Relaxed structures: P-3m1 PdTe2(0001) on Fm-3m Cu(110)

5 cells of PdTe2(0001) on 8 of Cu(110), with [1-100] along [001]; the film is strained by +1.6% and −0.4% in the plane and −0.6% along its normal. The learned potential PET-MAD placed the film on the substrate, for up to three pairs of terminations. DFT then relaxed up to 6 Å on each side of the interface, with the rest of the substrate held and the rest of the film rigid, and the same atoms of each slab alone.

The interface (80 Cu, 15 Pd and 30 Te atoms), relaxed in r2SCAN+rVV10:
125
Lattice="0 7.1388 0 -10.0957 -3.5694 0 0 0 40.32" pbc="T T F"
Cu -8.83 -1.787 7.277
Cu -6.306 -1.787 7.277
Cu -8.83 1.783 7.277
Cu -6.306 1.783 7.277
Cu -3.782 1.783 7.277
Cu -1.258 1.783 7.277
Cu -3.782 5.352 7.277
Cu -1.258 5.352 7.277
Cu -10.092 -0.002 8.412
Cu -7.568 -0.002 8.412
Cu -5.044 -0.002 8.412
Cu -2.52 -0.002 8.412
Cu -10.092 3.568 8.412
Cu -7.568 3.568 8.412
Cu -5.044 3.568 8.412
Cu -2.52 3.568 8.412
Cu -8.829 -1.784 9.709
Cu -6.305 -1.785 9.709
Cu -8.829 1.785 9.709
Cu -6.305 1.785 9.709
Cu -3.781 1.785 9.709
Cu -1.257 1.785 9.709
Cu -3.781 5.354 9.709
Cu -1.257 5.354 9.709
Cu -10.094 -3.569 10.944
Cu -10.094 0 10.944
Cu -7.57 0 10.944
Cu -5.046 0 10.944
Cu -2.523 0 10.944
Cu -7.57 3.569 10.944
Cu -5.046 3.569 10.944
Cu -2.523 3.569 10.944
Cu -8.834 -1.785 12.183
Cu -6.31 -1.785 12.183
Cu -8.834 1.785 12.183
Cu -6.31 1.785 12.183
Cu -3.786 1.785 12.183
Cu -1.262 1.785 12.183
Cu -3.786 5.354 12.183
Cu -1.262 5.354 12.183
Cu -10.091 0.001 13.444
Cu -7.573 0.003 13.442
Cu -2.521 0.001 13.439
Cu -0.004 0.002 13.439
Cu -5.048 3.572 13.441
Cu -2.53 3.572 13.442
Cu -5.052 0 13.452
Cu -7.57 3.569 13.453
Cu -8.828 -1.789 14.699
Cu -6.32 -1.783 14.703
Cu -8.837 1.793 14.696
Cu -6.303 1.788 14.703
Cu -3.794 1.78 14.698
Cu -1.262 1.796 14.683
Cu -1.263 5.347 14.695
Cu -3.784 5.364 14.693
Cu -7.574 0.019 15.935
Cu -2.518 0.004 15.935
Cu -0.006 0.005 15.935
Cu -5.046 3.586 15.934
Cu -10.087 -0.001 15.956
Cu -5.056 -0.013 15.985
Cu -7.566 3.554 15.988
Cu -2.533 3.569 15.952
Cu -8.817 -1.796 17.206
Cu -6.332 -1.786 17.229
Cu -8.85 1.798 17.226
Cu -6.289 1.786 17.234
Cu -3.8 1.774 17.204
Cu -1.265 1.799 17.189
Cu -1.26 5.343 17.204
Cu -3.774 5.368 17.219
Cu -2.513 0.039 18.409
Cu -0.016 0.049 18.406
Cu -7.582 0.057 18.384
Cu -2.527 3.54 18.448
Cu -5.037 3.63 18.386
Cu -5.048 -0.072 18.527
Cu -10.094 -0.041 18.455
Cu -7.572 3.493 18.537
Te -9.333 1.829 20.103
Te -1.294 1.811 20.074
Te -3.36 5.394 20.096
Te -7.35 -1.706 20.206
Te -5.345 1.86 20.194
Pd -1.296 6.481 21.622
Pd -9.382 -0.657 21.667
Pd -5.329 -0.648 21.677
Pd -7.354 2.921 21.68
Pd -3.304 2.913 21.654
Te -9.386 -3.062 22.999
Te -7.361 0.533 23.021
Te -3.298 0.513 22.991
Te -5.321 4.102 23.017
Te -1.295 4.088 22.979
Te -7.359 -1.733 25.36
Te -9.378 1.837 25.36
Te -5.34 1.837 25.36
Te -1.302 1.837 25.36
Te -3.321 5.406 25.36
Pd -9.378 -0.527 26.714
Pd -5.34 -0.527 26.714
Pd -7.359 3.043 26.714
Pd -3.321 3.043 26.714
Pd -1.301 6.612 26.714
Te -9.378 -2.89 28.069
Te -7.359 0.679 28.069
Te -3.321 0.679 28.069
Te -5.34 4.248 28.069
Te -1.301 4.248 28.069
Te -7.362 -1.678 30.511
Te -9.381 1.892 30.511
Te -5.343 1.892 30.511
Te -1.305 1.892 30.511
Te -3.324 5.461 30.511
Pd -9.38 -0.471 31.841
Pd -5.341 -0.471 31.841
Pd -7.361 3.098 31.841
Pd -3.322 3.098 31.841
Pd -1.303 6.667 31.841
Te -9.38 -2.831 33.195
Te -7.361 0.738 33.195
Te -3.323 0.738 33.195
Te -5.342 4.308 33.195
Te -1.304 4.308 33.195

The strained slab of P-3m1 PdTe2(0001) alone (15 Pd and 30 Te atoms), relaxed in r2SCAN+rVV10:
45
Lattice="0 7.1388 0 -10.0957 -3.5694 0 0 0 26.88" pbc="T T F"
Te -7.35 -1.768 6.962
Te -9.369 1.8 6.961
Te -5.331 1.801 6.962
Te -1.292 1.802 6.961
Te -3.312 5.371 6.961
Pd -9.371 -0.56 8.313
Pd -5.332 -0.561 8.314
Pd -7.352 3.009 8.313
Pd -3.313 3.01 8.313
Pd -1.294 6.58 8.313
Te -9.372 -2.924 9.644
Te -7.353 0.646 9.645
Te -3.314 0.646 9.644
Te -5.334 4.214 9.644
Te -1.295 4.216 9.644
Te -7.352 -1.7 12.085
Te -9.371 1.869 12.085
Te -5.332 1.869 12.085
Te -1.294 1.869 12.085
Te -3.313 5.439 12.085
Pd -9.371 -0.494 13.439
Pd -5.332 -0.494 13.439
Pd -7.352 3.075 13.439
Pd -3.313 3.075 13.439
Pd -1.294 6.645 13.439
Te -9.371 -2.858 14.793
Te -7.351 0.712 14.793
Te -3.313 0.712 14.793
Te -5.332 4.281 14.793
Te -1.294 4.281 14.793
Te -7.355 -1.645 17.235
Te -9.374 1.924 17.235
Te -5.336 1.924 17.235
Te -1.298 1.924 17.235
Te -3.317 5.494 17.235
Pd -9.373 -0.439 18.566
Pd -5.334 -0.439 18.566
Pd -1.296 -0.439 18.566
Pd -7.353 3.131 18.566
Pd -3.315 3.131 18.566
Te -9.373 -2.798 19.919
Te -7.354 0.771 19.919
Te -3.315 0.771 19.919
Te -5.335 4.34 19.919
Te -1.296 4.34 19.919
